Relaxed structures: amorphous Si79Ba21 oxynitride with 55% N

A learned potential made each cell by melting and quenching, and DFT then relaxed it at 0 K.

A cell of the glass, with its volume free (Ba9N32O27Si33), relaxed in r2SCAN+rVV10:
101
Lattice="11.1448 0 0 0 11.1448 0 0 0 11.1448" pbc="T T T"
Si 1.382 2.518 0.09
N 4.06 10.726 0.083
Si 4.321 3.812 0.427
O 7.41 9.214 0.443
N 6.091 3.51 0.531
Si 3.166 0.847 0.616
O 0.196 6.655 0.602
Si 10.972 11.093 0.594
Ba 9.104 3.57 0.73
N 0.814 4.044 0.737
N 1.419 0.901 0.803
Si 0.868 8.173 0.834
O 9.878 0.935 1.299
N 10.858 9.432 1.305
O 8.589 6.202 1.883
Si 7.133 9.253 2.016
N 4.166 3.931 2.142
N 1.917 8.095 2.136
O 3.77 1.23 2.2
Si 5.91 3.633 2.343
N 6.429 10.689 2.419
Si 0.76 4.385 2.548
O 6.443 7.749 2.466
Si 10.151 9.044 2.842
Si 3.262 2.711 2.875
Si 7.318 6.446 2.857
O 8.529 9.117 2.895
N 1.563 2.942 3.025
N 10.261 4.441 3.042
N 6.377 2.257 3.131
Si 5.729 0.736 3.238
Si 9.618 5.967 3.24
N 6.423 5.023 3.284
N 1.63 5.594 3.32
Ba 4.077 6.714 3.289
N 10.56 7.404 3.344
Si 1.137 7.176 3.359
Ba 2.024 10.49 3.357
Ba 9.202 1.147 3.945
O 10.692 10.029 3.977
O 4.314 9.087 4.051
N 8.234 6.314 4.4
N 3.417 2.527 4.547
Si 1.753 2.766 4.734
N 4.987 0.423 4.761
O 0.841 1.324 4.946
O 1.574 7.831 4.864
Si 6.976 5.261 5.005
Si 4.501 9.997 5.32
Si 4.348 1.698 5.658
O 5.733 6.073 5.753
Ba 9.549 8.544 6.028
O 7.335 4.123 6.08
N 2.841 10.009 6.053
O 9.115 10.956 6.119
O 3.748 7.523 6.237
Si 2.322 8.361 6.224
O 10.098 2.502 6.314
N 1.443 3.332 6.297
O 5.163 2.874 6.375
Si 0.481 1.92 6.451
O 5.629 9.748 6.458
O 3.544 1.093 6.993
Si 4.975 6.804 7.019
N 7.57 1.78 7.129
Si 6.531 3.118 7.222
Ba 0.427 5.58 7.21
Si 2.44 11.044 7.398
Si 8.398 0.226 7.499
N 0.909 0.738 7.613
Si 9.059 2.533 7.577
N 1.335 8.094 7.565
O 6.077 7.702 7.819
Si 6.284 9.344 7.889
O 9.11 4.024 8.134
O 4.17 5.892 8.104
O 9.287 6.636 8.099
N 7.799 9.966 8.208
Ba 3.311 3.337 8.386
N 9.484 1.229 8.555
N 6.059 3.559 8.754
N 2.662 10.209 8.851
Si 1.974 8.609 9.044
Si 11.071 0.858 9.094
Si 8.962 5.384 9.068
O 5.392 9.952 9.114
N 1.958 5.614 9.694
Si 3.535 6.273 9.661
N 3.515 8.008 9.739
O 0.59 2.298 9.789
O 10.415 5.14 9.918
Si 3.969 9.733 9.882
Si 6.282 4.522 10.123
Ba 9.273 8.463 10.12
N 10.854 10.756 10.121
N 7.715 5.383 10.158
O 1.05 8.49 10.378
N 4.59 5.193 10.558
Ba 6.786 0.412 10.829
Si 0.675 5.412 10.762
N 3.176 2.54 11.077

A cell of the glass, with its volume free (Ba8N32O26Si33), relaxed in r2SCAN+rVV10:
99
Lattice="11.0384 0 0 0 11.0384 0 0 0 11.0384" pbc="T T T"
O 2.874 7.959 0
N 0.305 10.677 0.035
N 7.172 1.31 0.261
N 10.731 4.345 0.298
O 7.639 8.074 0.26
Si 10.626 1.025 0.638
Si 7.079 6.594 0.554
O 4.436 1.069 0.869
N 8.228 5.304 0.886
Ba 2.703 10.254 1.236
N 0.656 1.984 1.658
Ba 9.72 8.788 1.734
Si 0.07 3.602 1.769
Si 7.817 1.318 1.893
N 9.488 0.815 1.995
N 6.122 6.652 1.971
Ba 3.611 6.631 2.119
Ba 3.602 2.923 2.294
Si 8.27 4.39 2.342
O 7.451 2.903 2.406
O 9.749 3.787 2.59
O 7.072 0.066 2.678
O 1.204 4.436 2.682
Si 10.927 1.086 3.112
N 0.68 10.644 3.303
Si 6.811 6.818 3.501
N 8.171 5.647 3.554
N 11.012 6.912 3.62
N 2.6 8.609 3.744
O 5.225 9.434 3.653
Si 6.741 10.028 3.854
Si 0.794 5.34 4.008
N 7.684 8.557 3.993
O 5.21 1.584 4.156
Si 9.607 6.13 4.349
N 10.885 2.038 4.472
Si 1.442 7.579 4.548
Si 1.613 10.133 4.597
N 2.743 2.416 4.743
N 2.14 6.016 4.722
N 5.711 6.511 4.739
Si 3.953 9.221 4.676
O 10.514 4.849 4.901
N 3.255 10.753 4.863
Si 3.876 1.273 5.168
O 6.866 10.945 5.245
Si 6.291 1.488 5.44
Si 1.227 2.061 5.373
O 8.996 6.893 5.641
Si 8.33 8.409 5.635
N 1.003 8.833 5.647
O 7.492 2.476 5.668
Si 5.668 7.39 6.141
O 1.23 0.478 6.152
Ba 3.815 4.687 6.204
N 4.347 8.484 6.201
N 9.373 9.428 6.404
Ba 9.432 0.963 6.543
N 4.932 1.615 6.552
O 7.013 8.227 6.617
O 1.179 3.032 6.712
Si 10.867 8.834 6.919
Ba 8.221 4.664 7.055
O 5.553 6.311 7.402
O 10.848 7.357 7.609
Si 1.725 10.975 7.735
Si 3.747 8.894 7.806
N 3.241 10.438 7.984
Si 4.945 2.314 8.129
N 0.382 9.979 8.144
Si 1.705 2.762 8.234
N 5.903 3.718 8.211
O 2.598 7.816 8.283
O 1.343 1.256 8.623
N 3.356 3.072 8.579
O 8.145 0.92 8.742
O 5.007 8.278 8.867
O 0.762 3.773 9.011
Si 5.236 6.618 8.998
Ba 7.495 9.428 9.131
Si 10.571 6.951 9.192
O 5.312 1.227 9.329
N 9.447 5.738 9.269
N 3.795 5.817 9.491
Si 6.438 4.194 9.75
Si 2.552 7.057 9.735
Si 11.029 9.733 9.766
N 8.045 3.558 9.909
Si 3.75 4.134 9.93
N 1.043 6.315 9.853
Si 8.265 1.858 10.025
N 6.422 5.959 10.03
N 10.194 8.372 10.056
Si 0.955 4.706 10.303
O 9.819 1.798 10.525
Si 9.167 4.762 10.575
N 5.157 3.492 10.809
Si 5.498 1.7 10.895
O 2.429 4.191 10.977

A cell of the glass, with its volume free (Ba9N32O25Si32), relaxed in r2SCAN+rVV10:
98
Lattice="11.2416 0 0 0 11.2416 0 0 0 11.2416" pbc="T T T"
O 9.519 0.997 0.067
N 5.046 0.877 0.227
N 0.299 3 0.285
Ba 3.815 7.61 0.316
O 2.372 0.9 0.49
N 5.409 5.251 0.574
O 9.552 8.749 0.718
N 7.035 7.438 0.845
Si 4.257 4.107 1.015
Ba 8.162 3.168 1.211
Si 8.568 7.675 1.318
O 1.442 7.081 1.435
O 2.961 4.978 1.555
Si 6.274 6.142 1.758
Si 5.139 1.341 1.855
O 4.745 2.947 2.032
Si 0.284 3.123 1.97
Si 2.254 0.794 2.101
N 6.787 1.16 2.285
Si 1.772 5.783 2.363
O 9.406 6.895 2.49
O 6.131 9.786 2.53
O 1.549 2.202 2.614
O 10.187 2.493 2.609
N 0.492 4.698 2.733
N 7.346 5.296 2.703
N 5.086 7.029 2.79
N 3.834 0.655 2.905
N 1.589 10.672 2.863
Ba 11.216 8.661 3.294
Si 6.871 11.132 3.28
Si 5.49 8.574 3.451
Si 8.575 5.905 3.602
O 8.313 10.37 3.813
Si 3.043 10.587 3.796
N 2.476 6.286 3.892
N 3.971 9.162 3.993
Si 4.202 6.106 4.06
N 4.652 4.566 4.334
N 9.418 4.641 4.394
Si 11.118 4.674 4.379
Ba 10.457 1.232 4.702
N 6.561 8.399 4.78
Ba 2.936 2.696 4.907
O 8.585 7 4.897
N 6.331 11.23 4.937
O 0.202 6.188 5.071
O 0.493 3.471 5.228
Si 7.391 9.86 5.17
Si 1.724 6.623 5.434
O 5.859 2.644 5.541
N 2.555 10.821 5.478
N 4.383 6.944 5.627
Si 3.699 8.518 5.559
Si 5.544 4.266 5.713
Si 7.138 6.995 5.714
N 7.023 5.212 5.808
N 1.95 8.297 5.82
Si 8.587 4.442 5.883
Si 5.938 1.149 6.12
O 8.499 2.812 6.135
Si 1.361 9.849 6.423
N 10.973 10.057 6.406
N 8.17 9.9 6.61
O 4.452 0.898 6.764
O 2.287 5.805 6.779
N 4.542 9.359 6.82
Si 3.599 10.778 6.89
Si 3.959 6.055 7.095
N 4.662 4.529 7.184
O 9.393 5.039 7.182
N 6.925 7.565 7.347
O 6.911 1.122 7.427
O 1.16 1.583 7.389
Si 9.647 10.372 7.393
N 9.583 0.922 7.607
Si 8.232 2.045 7.61
Si 5.344 8.274 7.91
N 2.221 10.383 7.917
Si 7.733 8.97 7.995
Si 10.966 1.694 8.205
O 10.834 3.302 8.514
N 4.308 7.055 8.474
Si 1.856 0.623 8.686
Si 9.475 4.283 8.665
N 8.189 3.187 8.834
N 9.172 9.393 8.794
Ba 2.249 3.856 8.881
O 6.299 9.267 8.912
N 3.184 1.402 9.219
Ba 6.458 5.266 9.231
N 0.36 0.839 9.571
O 9.58 5.455 9.754
Ba 10.767 7.698 9.924
Si 3.658 1.516 10.799
Si 10.946 1.575 10.964
O 3.685 3.242 10.967
Ba 7.436 10.707 11.043

A cell of the glass, with its volume free (Ba9N32O27Si33), relaxed in r2SCAN+rVV10:
101
Lattice="11.4129 0 0 0 11.4129 0 0 0 11.4129" pbc="T T T"
Si 6.391 4.835 0.516
Ba 10.964 9.778 0.755
O 6.677 3.267 1.087
Ba 2.383 5.234 1.37
N 9.569 4.033 1.49
N 9.064 6.937 1.475
Si 2.946 9.412 1.471
Ba 7.476 11.182 1.461
Si 7.234 7.474 1.569
O 4.589 9.676 1.846
N 6.508 5.955 1.88
N 1.862 10.592 1.926
Si 9.64 5.506 2.155
O 2.719 7.94 2.244
O 5.39 1.33 2.554
N 2.11 1.994 2.616
Si 6.312 2.753 2.64
N 7.046 8.676 2.657
N 10.532 1.763 2.777
Si 9.311 2.941 2.758
Si 2.06 0.322 3.143
N 7.822 2.117 3.229
Si 5.531 9.219 3.153
O 9.855 10.512 3.212
Si 5.651 5.519 3.332
O 4.006 5.961 3.332
Si 0.686 2.257 3.49
N 5.533 3.888 3.535
O 10.54 5.829 3.473
Si 3.249 7.411 3.742
Si 10.426 0.44 3.937
Si 4.983 0.472 3.921
O 3.473 11.344 3.904
N 6.1 10.583 4.084
N 0.725 0.573 4.315
N 9.277 3.77 4.323
Ba 9.414 8.146 4.287
N 4.589 8.35 4.27
N 0.685 3.68 4.388
O 6.303 6.395 4.552
Si 10.727 4.568 4.7
O 2.023 7.125 4.689
Si 8.395 2.444 4.96
Ba 3.36 3.689 5.147
O 5.05 1.429 5.194
N 9.476 1.096 5.327
Si 5.569 7.554 5.506
Si 7.052 10.176 5.505
O 10.564 5.319 6.114
N 6.909 8.534 6.075
N 8.838 9.985 6.069
N 7.378 2.663 6.292
N 7.02 0.148 6.432
Si 5.922 1.446 6.61
Si 8.741 0.206 6.653
N 4.533 7.125 6.734
O 6.369 5.308 6.928
N 5.05 2.975 7.128
Si 6.517 3.748 7.239
Ba 2.029 7.529 7.197
Ba 0.419 1.198 7.28
Si 8.317 8.813 7.259
O 9.597 7.83 7.515
O 2.593 2.079 7.84
Si 10.546 4.992 7.767
Si 5.305 6.213 7.86
N 5.091 0.712 8.042
O 10.745 3.417 8.07
N 9.245 0.439 8.245
Si 4.116 2.141 8.269
O 8.975 5.285 8.343
N 0.12 6.145 8.441
O 4.199 5.326 8.706
O 6.976 3.865 8.85
Si 10.69 7.518 8.831
O 2.783 9.781 8.785
N 6.582 6.81 8.905
N 7.928 9.349 8.856
Si 7.584 5.385 9.156
N 0.23 8.839 9.181
Si 5.576 11.195 9.347
Si 8.502 10.909 9.439
N 5.401 9.39 9.555
Si 6.748 8.352 9.703
O 4.333 2.811 9.751
Si 1.419 9.779 9.758
O 7.02 0.213 9.963
Ba 9.205 2.696 10.004
Si 3.955 4.412 10.096
Si 3.828 9.719 10.089
O 9.795 7.271 10.228
O 0.97 11.24 10.241
O 4.297 11.318 10.439
O 2.415 4.293 10.58
N 7.84 5.293 10.868
O 9.228 11.021 10.888
Si 8.639 6.798 11.193
N 2.685 9.132 11.176
N 4.864 5.005 11.348
N 7.361 7.988 11.307
Ba 2.456 1.579 11.358

A cell of the glass, with its volume free (Ba8N32O26Si33), relaxed in r2SCAN+rVV10:
99
Lattice="11.1911 0 0 0 11.1911 0 0 0 11.1911" pbc="T T T"
N 8.83 10.257 0.121
Si 0.491 1.753 0.284
O 7.872 7.087 0.328
Si 3.241 3.136 0.356
Si 7.298 10.238 0.743
N 3.168 10.859 0.685
O 2.38 4.457 0.785
Si 4.715 10.4 1.141
O 0.673 0.337 1.172
N 11.187 3.009 1.28
Si 5.847 2.148 1.549
N 4.088 2.43 1.723
Ba 3.032 7.201 1.663
N 6.211 0.323 1.753
Si 1.069 4.192 1.786
Si 7.695 7.439 1.929
Si 1.967 10.842 2.031
N 7.344 9.178 2.145
O 9.027 4.816 2.197
N 0.504 5.688 2.202
O 9.363 7.365 2.311
O 1.584 9.332 2.359
Ba 10.228 9.783 2.478
N 6.678 6.282 2.555
N 4.657 9.546 2.606
N 6.621 3.222 2.688
Si 10.154 5.984 2.694
Si 7.436 4.859 2.823
Si 6.18 10.182 2.971
Si 3.054 2.225 3.128
O 1.94 3.45 3.064
N 2.254 0.671 3.427
O 8.235 1.74 4.25
Si 7.126 2.977 4.317
Ba 10.622 3.165 4.279
O 7.913 4.404 4.38
O 10.238 5.948 4.369
O 6.421 10.912 4.401
N 3.717 2.143 4.687
O 8.202 7.554 4.764
N 9.064 10.353 4.772
Si 7.899 0.294 5.002
Si 2.444 1.063 5.308
Si 9.397 6.73 5.549
Si 8.552 8.963 5.618
Ba 4.535 9.146 5.572
N 6.224 2.864 5.749
O 4.042 4.625 5.657
O 1.112 1.862 5.825
Si 4.535 3.101 5.795
O 5.19 6.931 6.328
N 9.926 8.167 6.315
N 7.665 0.788 6.621
O 9.074 5.609 6.636
N 7.244 9.188 6.63
N 3.149 0.187 6.714
Si 4.076 5.882 6.672
O 2.531 6.441 6.706
N 0.801 9.985 6.925
Si 7.225 2.403 7.186
O 3.893 2.54 7.213
Si 7.047 10.599 7.425
Si 10.916 8.854 7.504
Ba 10.362 0.904 7.59
N 8.647 3.179 7.63
Si 2.246 10.16 7.725
Si 4.458 1.013 7.752
N 5.38 10.724 7.876
Si 9.03 4.773 8.026
Si 2.139 7.327 8.072
N 3.085 8.708 8.095
O 4.357 5.398 8.231
N 6.025 2.141 8.348
Ba 1.638 3.192 8.344
N 0.45 7.519 8.282
O 10.72 4.824 8.546
O 10.075 9.832 8.657
Ba 5.978 7.569 8.776
N 7.528 10.717 9.071
O 2.025 11.041 9.19
N 8.192 5.483 9.305
N 2.002 5.9 9.327
Si 0.253 6.164 9.272
O 8.514 8.167 9.427
Si 5.856 10.96 9.538
N 4.381 0.969 9.652
Si 3.664 5.403 9.75
Si 8.807 9.769 9.704
Si 5.36 2.556 9.84
O 10.795 1.673 10.123
N 4.077 3.728 10.163
Si 8.776 6.752 10.212
Si 2.866 0.512 10.404
O 10.413 6.532 10.512
O 4.302 6.514 10.682
N 2.132 1.991 10.875
Ba 8.864 3.294 10.956
N 5.775 9.995 10.967
N 6.339 2.41 11.17

A cell of the glass, with its volume free (Ba9N32O27Si33), relaxed in r2SCAN+rVV10:
101
Lattice="11.2394 0 0 0 11.2394 0 0 0 11.2394" pbc="T T T"
Si 6.733 9.956 0.01
N 5.628 2.449 0.237
Ba 8.328 3.289 0.303
N 4.231 6.901 0.31
O 10.391 10.082 0.322
N 11.108 1.64 0.562
N 6.922 5.809 0.612
N 1.324 8.009 0.635
O 6.458 8.435 0.56
O 3.548 4.032 0.969
Si 1.249 6.377 1.143
Si 11.061 0.105 1.164
O 7.7 10.379 1.284
Si 4.793 3.093 1.493
Ba 9.207 7.579 1.541
O 11.086 5.821 1.648
O 1.244 10.689 1.705
Si 3.755 7.239 1.955
Si 1.486 9.08 2.068
Si 6.328 5.58 2.175
O 2.439 6.243 2.293
O 5.746 4.073 2.415
O 4.025 2.076 2.53
N 3.156 8.835 2.478
O 10.213 0.271 2.634
Ba 0.863 3.591 2.599
N 5.197 6.788 2.8
Si 6.935 10.135 2.766
N 5.416 10.642 2.754
O 8.677 2.495 2.904
O 7.69 5.772 3.119
O 0.41 8.775 3.25
Si 8.983 0.955 3.452
O 7.177 8.608 3.496
Si 4.179 9.861 3.483
O 7.931 11.02 3.719
Si 3.74 1.694 4.055
Si 5.8 7.759 4.118
O 3.42 0.026 4.221
Si 8.976 3.196 4.481
N 10.319 4.163 4.545
Ba 0.815 0.268 4.632
N 2.312 2.459 4.698
Si 7.686 5.69 4.769
N 4.654 8.793 4.774
N 9.303 1.538 5.017
N 7.462 3.976 5.067
O 6.373 6.622 5.196
N 4.768 2.436 5.274
Ba 9.692 8.813 5.338
N 8.974 6.329 5.615
Si 10.33 5.282 5.83
Si 6.231 3.092 5.926
Si 3.201 3.067 5.984
O 0.371 6.222 6.221
Ba 2.717 7.341 6.274
Ba 5.508 10.93 6.362
O 3.507 4.703 6.46
Si 8.659 1.064 6.554
N 7.179 1.92 6.728
O 0.205 10.685 6.791
N 8.217 10.697 6.757
O 10.011 4.44 7.295
N 5.707 3.775 7.531
O 7.302 8.52 7.627
N 9.838 1.597 7.691
N 3.021 2.685 7.666
Si 4.062 4.076 7.975
Ba 7.628 5.89 8.005
Si 10.898 0.248 8.095
Si 6.865 2.64 8.277
Si 8.244 9.942 8.264
Si 9.702 3.178 8.407
N 4.72 9.546 8.449
Si 6.102 8.688 8.81
N 8.112 3.499 8.916
N 9.794 10.32 8.893
Si 2.47 1.714 9.014
Ba 0.152 6.005 9.036
N 0.879 1.004 9.068
O 6.354 1.409 9.182
N 2.595 7.349 9.214
N 3.809 0.827 9.509
N 3.802 4.886 9.466
N 5.657 7.128 9.484
O 0.636 9.021 9.503
N 10.657 3.467 9.746
N 7.312 9.652 9.684
Si 3.956 6.63 9.843
Si 4.145 10.41 9.794
Si 10.377 9.282 10.1
O 9.686 7.828 10.242
Si 0.411 2.24 10.316
N 2.067 2.822 10.279
Si 1.955 8.495 10.286
Si 5.27 1.232 10.429
O 2.914 9.738 10.599
Si 2.825 4.212 10.765
N 5.35 10.852 10.98
O 1.683 5.348 11.152
Si 5.947 7.006 11.228
